Relaxed point defects in Pt5Hg2AlSi7 (R3m)

Each is one defect in a periodic cell, named by the atoms that it adds and removes. Nearby atoms may have rearranged, and its site needn't be the most stable one. Unless it was free, the lattice is the bulk crystal's, which may come from another functional.

One interstitial He atom (Al4HeHg8Pt20Si28), relaxed in r2SCAN with the lattice free:
61
Lattice="-4.0571 -7.0271 0 0 14.0543 0 0 23.4238 -18.1071" pbc="T T T"
Pt -4.055 16.398 -18.095
Pt -2.027 19.911 -18.095
Pt -2.026 26.938 -18.095
Hg -4.055 18.74 -16.435
Hg -2.048 22.266 -16.443
Hg -4.055 25.743 -16.443
Hg -2.005 29.293 -16.443
Hg -4.055 16.383 -14.812
Hg -2.013 19.919 -14.812
Hg -2.04 26.946 -14.812
Hg -4.055 23.425 -14.749
Pt -4.055 18.74 -13.171
Pt -4.055 11.746 -13.127
Pt -2.055 15.21 -13.127
Pt -1.998 22.237 -13.127
Si -2.051 17.583 -12.495
Si -4.055 21.054 -12.495
Si -2.002 24.61 -12.495
Si -4.055 14.055 -12.436
He -4.055 9.371 -11.607
Si -4.055 18.74 -10.777
Si -4.055 11.739 -10.74
Si -2.049 15.214 -10.74
Si -2.004 22.241 -10.74
Pt -4.055 7.017 -9.943
Pt -2.017 10.547 -9.943
Pt -4.055 14.055 -9.909
Pt -2.036 17.575 -9.943
Si -4.055 9.371 -8.985
Si -2.022 12.881 -8.986
Si -4.055 16.403 -8.986
Si -2.032 19.908 -8.986
Al -4.055 7.026 -7.392
Al -2.025 10.543 -7.392
Al -4.055 14.055 -7.371
Al -2.028 17.57 -7.392
Pt -4.055 2.347 -6.48
Pt -2.029 5.855 -6.48
Pt -4.055 9.371 -6.489
Pt -2.024 12.883 -6.48
Si -4.055 4.686 -5.722
Si -2.027 8.2 -5.728
Si -4.055 11.712 -5.728
Si -2.026 15.227 -5.728
Si -4.055 2.345 -4.038
Si -2.028 5.856 -4.038
Si -4.055 9.371 -4.045
Si -2.025 12.883 -4.038
Pt -4.055 -2.343 -3.195
Pt -2.025 1.173 -3.195
Pt -4.055 4.686 -3.187
Pt -2.028 8.2 -3.195
Si -4.055 0.001 -2.369
Si -2.026 3.515 -2.357
Si -4.055 7.028 -2.357
Si -2.027 10.542 -2.357
Si -4.055 -2.343 -0.654
Si -2.025 1.173 -0.654
Si -2.028 8.2 -0.654
Si -4.055 4.686 -0.645
Pt -4.055 0.001 -0.004
